Relaxed structures from a DFT study of SiI3CH2CHCH2 adsorbed on Si-terminated IrSi(011) (axes b < a < c)

They can include metastable forms and reference structures, such as a clean host or a free molecule. Learned potentials proposed many of the starting structures, and made any amorphous part.

A slab (C3H5I3Ir48Si49), relaxed in rev-vdW-DF2 with the first 48 atoms held:
108
Lattice="13.176 0 0 -5.5698 11.9409 0 0 0 27.5" pbc="T T F"
Si 6.923 2.416 6
Si -0.296 2.818 6
Si 2.237 5.401 6
Si 8.194 5.803 6
Si -2.449 8.386 6
Si 3.507 8.788 6
Si 6.04 11.371 6
Si -1.179 11.774 6
Ir 0.398 0.6 6.788
Ir 4.62 2.107 6.788
Ir 8.888 3.585 6.788
Ir -0.066 5.092 6.788
Ir 4.201 6.571 6.788
Ir 8.423 8.078 6.788
Ir -0.485 9.556 6.788
Ir 3.737 11.063 6.788
Ir 6.696 0.194 7.05
Ir 10.963 1.672 7.05
Ir 2.009 3.179 7.05
Ir 6.277 4.657 7.05
Ir -2.677 6.164 7.05
Ir 1.59 7.643 7.05
Ir 5.812 9.15 7.05
Ir -3.096 10.628 7.05
Si 2.703 0.961 7.837
Si 8.66 1.364 7.837
Si 11.193 3.947 7.837
Si 3.973 4.349 7.837
Si 6.506 6.932 7.837
Si -0.713 7.334 7.837
Si 1.82 9.917 7.837
Si 7.777 10.319 7.837
Si 12.434 0.724 8.916
Si 5.215 1.126 8.916
Si 7.747 3.709 8.916
Si 0.528 4.111 8.916
Si 3.061 6.694 8.916
Si 9.018 7.096 8.916
Si -1.625 9.68 8.916
Si 4.331 10.082 8.916
Ir 10.131 0.415 9.704
Ir 1.222 1.894 9.704
Ir 5.444 3.401 9.704
Ir 9.712 4.879 9.704
Ir 0.758 6.386 9.704
Ir 5.025 7.864 9.704
Ir -3.929 9.371 9.704
Ir 0.339 10.849 9.704
Ir 7.52 1.497 9.909
Ir -1.377 2.974 9.907
Ir 7.119 5.951 9.88
Ir -1.854 7.467 9.907
Ir 2.427 8.943 9.9
Ir 6.641 10.447 9.91
Ir -2.26 11.934 9.905
Ir 2.865 4.525 9.991
Si 3.507 2.267 10.75
Si 9.501 2.652 10.718
Si -1.19 5.252 10.738
Si 4.857 5.66 10.711
Si 0.112 8.633 10.718
Si 2.626 11.219 10.727
Si -4.556 11.604 10.717
Si 7.339 8.203 10.781
Si 0.092 2.124 11.882
Si 6.111 2.455 11.873
Si 8.571 5.115 11.856
Si 1.375 5.413 11.868
Si 3.918 8.033 11.892
Si -3.257 8.446 11.883
Si -0.796 11.08 11.878
Si 5.23 11.402 11.864
Ir 6.251 4.825 12.487
Ir 1.554 7.784 12.504
Ir 6.845 0.249 12.575
Ir 10.95 1.811 12.553
Ir 2.129 3.212 12.617
Ir -2.544 6.229 12.579
Ir 5.954 9.183 12.559
Ir -3.11 10.789 12.551
Ir 4.19 1.321 12.803
Ir 8.344 2.854 12.761
Ir -0.526 4.296 12.808
Ir 3.551 5.786 12.778
Ir -1.026 8.831 12.788
Ir 3.305 10.24 12.776
Ir 7.45 11.805 12.756
Ir 8.013 7.302 12.915
Si 9.085 0.601 13.399
Si 1.829 1.012 13.415
Si 4.412 3.604 13.423
Si 10.316 4.002 13.394
Si -0.309 6.593 13.416
Si 8.174 9.617 13.434
Si 0.964 9.977 13.382
Si 5.701 6.956 13.538
C 3.549 6.56 14.818
H 3.016 7.521 14.839
C 4.991 6.733 15.287
H 2.96 5.807 15.363
H 5.386 5.762 15.639
I 8.577 6.418 15.644
H 4.992 8.828 15.877
C 5.23 7.841 16.314
I 7.962 10.202 16.501
Si 7.021 7.925 16.927
H 4.602 7.71 17.215
I 7.181 7.405 19.326

A slab (C3H5I3Ir48Si49), relaxed in rev-vdW-DF2 with the first 48 atoms held:
108
Lattice="13.176 0 0 -5.5698 11.9409 0 0 0 27.5" pbc="T T F"
Si 6.923 2.416 6
Si -0.296 2.818 6
Si 2.237 5.401 6
Si 8.194 5.803 6
Si -2.449 8.386 6
Si 3.507 8.788 6
Si 6.04 11.371 6
Si -1.179 11.774 6
Ir 0.398 0.6 6.788
Ir 4.62 2.107 6.788
Ir 8.888 3.585 6.788
Ir -0.066 5.092 6.788
Ir 4.201 6.571 6.788
Ir 8.423 8.078 6.788
Ir -0.485 9.556 6.788
Ir 3.737 11.063 6.788
Ir 6.696 0.194 7.05
Ir 10.963 1.672 7.05
Ir 2.009 3.179 7.05
Ir 6.277 4.657 7.05
Ir -2.677 6.164 7.05
Ir 1.59 7.643 7.05
Ir 5.812 9.15 7.05
Ir -3.096 10.628 7.05
Si 2.703 0.961 7.837
Si 8.66 1.364 7.837
Si 11.193 3.947 7.837
Si 3.973 4.349 7.837
Si 6.506 6.932 7.837
Si -0.713 7.334 7.837
Si 1.82 9.917 7.837
Si 7.777 10.319 7.837
Si 12.434 0.724 8.916
Si 5.215 1.126 8.916
Si 7.747 3.709 8.916
Si 0.528 4.111 8.916
Si 3.061 6.694 8.916
Si 9.018 7.096 8.916
Si -1.625 9.68 8.916
Si 4.331 10.082 8.916
Ir 10.131 0.415 9.704
Ir 1.222 1.894 9.704
Ir 5.444 3.401 9.704
Ir 9.712 4.879 9.704
Ir 0.758 6.386 9.704
Ir 5.025 7.864 9.704
Ir -3.929 9.371 9.704
Ir 0.339 10.849 9.704
Ir 7.516 1.498 9.901
Ir -1.375 2.97 9.897
Ir 2.836 4.49 9.897
Ir 7.108 5.958 9.912
Ir -1.852 7.469 9.91
Ir 2.424 8.938 9.908
Ir -2.249 11.929 9.898
Ir 6.669 10.494 9.988
Si 3.508 2.274 10.711
Si 9.486 2.66 10.707
Si -1.177 5.25 10.723
Si 4.817 5.628 10.74
Si 7.314 8.233 10.744
Si 0.133 8.611 10.732
Si 2.621 11.215 10.722
Si -4.515 11.624 10.724
Si 0.109 2.05 11.891
Si 6.112 2.473 11.874
Si 8.571 5.102 11.885
Si 1.434 5.443 11.873
Si 3.883 8.066 11.887
Si -3.261 8.419 11.883
Si -0.81 11.03 11.865
Si 5.176 11.374 11.867
Ir 6.812 0.24 12.531
Ir 10.912 1.801 12.485
Ir 2.146 3.216 12.523
Ir -3.133 10.782 12.519
Ir 6.266 4.798 12.589
Ir -2.536 6.204 12.573
Ir 1.577 7.778 12.584
Ir 5.923 9.169 12.592
Ir 4.18 1.28 12.732
Ir 8.337 2.845 12.77
Ir -0.503 4.261 12.759
Ir 3.66 5.816 12.787
Ir 7.985 7.283 12.799
Ir -1.029 8.805 12.777
Ir 3.27 10.259 12.79
Ir 7.356 11.752 12.786
Si 9.034 0.615 13.425
Si 4.369 3.564 13.409
Si 10.334 3.984 13.389
Si -0.292 6.551 13.406
Si 5.631 6.976 13.423
Si 8.206 9.565 13.426
Si 0.936 9.978 13.417
Si 1.934 0.993 13.56
H -0.706 1.664 14.639
C -0.256 0.675 14.804
H 5.634 11.274 15.107
C 1.175 0.877 15.287
C 6.439 11.769 15.678
H -3.993 11.917 15.781
H 1.311 1.754 15.939
H 6.994 10.978 16.208
I 8.613 0.616 16.448
I 11.536 3.276 16.869
Si 11.062 0.85 16.985
I 11.422 0.041 19.279

A slab (C3H5I3Ir48Si49), relaxed in rev-vdW-DF2 with the first 48 atoms held:
108
Lattice="13.176 0 0 -5.5698 11.9409 0 0 0 27.5" pbc="T T F"
Si 6.923 2.416 6
Si -0.296 2.818 6
Si 2.237 5.401 6
Si 8.194 5.803 6
Si -2.449 8.386 6
Si 3.507 8.788 6
Si 6.04 11.371 6
Si -1.179 11.774 6
Ir 0.398 0.6 6.788
Ir 4.62 2.107 6.788
Ir 8.888 3.585 6.788
Ir -0.066 5.092 6.788
Ir 4.201 6.571 6.788
Ir 8.423 8.078 6.788
Ir -0.485 9.556 6.788
Ir 3.737 11.063 6.788
Ir 6.696 0.194 7.05
Ir 10.963 1.672 7.05
Ir 2.009 3.179 7.05
Ir 6.277 4.657 7.05
Ir -2.677 6.164 7.05
Ir 1.59 7.643 7.05
Ir 5.812 9.15 7.05
Ir -3.096 10.628 7.05
Si 2.703 0.961 7.837
Si 8.66 1.364 7.837
Si 11.193 3.947 7.837
Si 3.973 4.349 7.837
Si 6.506 6.932 7.837
Si -0.713 7.334 7.837
Si 1.82 9.917 7.837
Si 7.777 10.319 7.837
Si 12.434 0.724 8.916
Si 5.215 1.126 8.916
Si 7.747 3.709 8.916
Si 0.528 4.111 8.916
Si 3.061 6.694 8.916
Si 9.018 7.096 8.916
Si -1.625 9.68 8.916
Si 4.331 10.082 8.916
Ir 10.131 0.415 9.704
Ir 1.222 1.894 9.704
Ir 5.444 3.401 9.704
Ir 9.712 4.879 9.704
Ir 0.758 6.386 9.704
Ir 5.025 7.864 9.704
Ir -3.929 9.371 9.704
Ir 0.339 10.849 9.704
Ir 7.518 1.499 9.903
Ir 2.836 4.488 9.908
Ir 7.112 5.96 9.912
Ir -1.852 7.478 9.908
Ir 2.424 8.942 9.907
Ir 6.634 10.461 9.9
Ir -2.259 11.933 9.909
Ir -1.378 2.979 9.97
Si 3.505 2.275 10.743
Si 9.506 2.634 10.738
Si -1.181 5.282 10.717
Si 4.815 5.633 10.742
Si 7.315 8.245 10.731
Si 0.132 8.621 10.75
Si 2.627 11.231 10.73
Si -4.556 11.605 10.721
Si 0.116 2.135 11.873
Si 6.128 2.487 11.875
Si 8.582 5.123 11.872
Si 1.456 5.48 11.883
Si 3.902 8.1 11.878
Si -3.237 8.463 11.881
Si -0.783 11.085 11.884
Si 5.192 11.489 11.9
Ir 6.839 0.269 12.558
Ir 2.16 3.266 12.595
Ir 6.291 4.822 12.582
Ir -2.539 6.252 12.575
Ir 1.6 7.816 12.598
Ir 5.956 9.25 12.557
Ir -3.088 10.793 12.572
Ir 11.027 1.798 12.733
Ir 4.189 1.332 12.797
Ir 8.369 2.838 12.766
Ir -0.505 4.327 12.752
Ir 3.691 5.864 12.807
Ir 7.99 7.314 12.794
Ir -1.003 8.848 12.809
Ir 3.299 10.286 12.76
Ir 7.499 11.827 12.764
Si 1.869 1.04 13.442
Si 4.408 3.617 13.418
Si 10.31 4.047 13.368
Si -0.282 6.598 13.404
Si 5.663 7.031 13.403
Si 8.212 9.59 13.407
Si 0.978 10.015 13.428
Si 9.022 0.615 13.633
H 11.82 0.322 14.851
C 11.189 1.234 14.863
H -0.506 2.845 15.05
C 9.786 0.83 15.355
C 11.885 2.337 15.648
H 9.28 1.671 15.86
H 11.171 3.125 15.952
H 4.205 11.897 16.022
I 1.744 0.643 16.442
Si -0.327 1.868 17.201
I 0.398 3.946 18.3
I 11.678 0.385 18.766

A slab (C3H5I3Ir48Si49), relaxed in rev-vdW-DF2 with the first 48 atoms held:
108
Lattice="13.176 0 0 -5.5698 11.9409 0 0 0 27.5" pbc="T T F"
Si 6.923 2.416 6
Si -0.296 2.818 6
Si 2.237 5.401 6
Si 8.194 5.803 6
Si -2.449 8.386 6
Si 3.507 8.788 6
Si 6.04 11.371 6
Si -1.179 11.774 6
Ir 0.398 0.6 6.788
Ir 4.62 2.107 6.788
Ir 8.888 3.585 6.788
Ir -0.066 5.092 6.788
Ir 4.201 6.571 6.788
Ir 8.423 8.078 6.788
Ir -0.485 9.556 6.788
Ir 3.737 11.063 6.788
Ir 6.696 0.194 7.05
Ir 10.963 1.672 7.05
Ir 2.009 3.179 7.05
Ir 6.277 4.657 7.05
Ir -2.677 6.164 7.05
Ir 1.59 7.643 7.05
Ir 5.812 9.15 7.05
Ir -3.096 10.628 7.05
Si 2.703 0.961 7.837
Si 8.66 1.364 7.837
Si 11.193 3.947 7.837
Si 3.973 4.349 7.837
Si 6.506 6.932 7.837
Si -0.713 7.334 7.837
Si 1.82 9.917 7.837
Si 7.777 10.319 7.837
Si 12.434 0.724 8.916
Si 5.215 1.126 8.916
Si 7.747 3.709 8.916
Si 0.528 4.111 8.916
Si 3.061 6.694 8.916
Si 9.018 7.096 8.916
Si -1.625 9.68 8.916
Si 4.331 10.082 8.916
Ir 10.131 0.415 9.704
Ir 1.222 1.894 9.704
Ir 5.444 3.401 9.704
Ir 9.712 4.879 9.704
Ir 0.758 6.386 9.704
Ir 5.025 7.864 9.704
Ir -3.929 9.371 9.704
Ir 0.339 10.849 9.704
Ir 7.526 1.5 9.914
Ir 2.831 4.485 9.899
Ir 7.112 5.956 9.907
Ir -1.862 7.472 9.89
Ir 2.42 8.944 9.896
Ir 6.638 10.456 9.909
Ir -2.261 11.927 9.9
Ir -1.351 3.021 9.993
Si 3.531 2.258 10.721
Si 9.506 2.644 10.748
Si -1.184 5.309 10.728
Si 4.814 5.631 10.721
Si 7.316 8.236 10.726
Si 2.625 11.22 10.734
Si -4.557 11.597 10.726
Si 0.088 8.631 10.761
Si 0.083 2.044 11.868
Si 6.138 2.466 11.88
Si 8.59 5.093 11.876
Si 1.38 5.449 11.896
Si 3.894 8.077 11.861
Si -3.227 8.419 11.857
Si -0.771 11.065 11.878
Si 5.246 11.428 11.884
Ir 2.163 3.207 12.512
Ir 1.577 7.797 12.503
Ir -3.09 10.774 12.539
Ir 6.846 0.247 12.587
Ir 10.945 1.796 12.617
Ir 6.271 4.818 12.566
Ir -2.496 6.211 12.558
Ir 5.951 9.199 12.572
Ir 4.199 1.309 12.791
Ir 8.359 2.862 12.799
Ir -0.498 4.168 12.774
Ir 3.645 5.832 12.765
Ir 7.997 7.277 12.772
Ir 3.309 10.254 12.781
Ir 7.482 11.787 12.802
Ir -1.007 8.839 12.899
Si 9.082 0.598 13.421
Si 1.866 1.009 13.405
Si 4.396 3.603 13.382
Si 10.329 4.025 13.426
Si 5.637 6.993 13.402
Si 8.202 9.553 13.384
Si 1.015 9.965 13.427
Si -0.305 6.61 13.566
C 0.092 4.412 14.863
H 1.06 3.909 14.979
C 0.156 5.884 15.274
H -0.677 3.848 15.409
H 1.204 6.181 15.45
I -2.164 9.362 15.531
H -1.756 5.983 16.332
C -0.688 6.216 16.504
I 1.606 9.007 16.78
Si -0.655 8.022 17.043
H -0.363 5.615 17.374
I -1.435 8.222 19.368
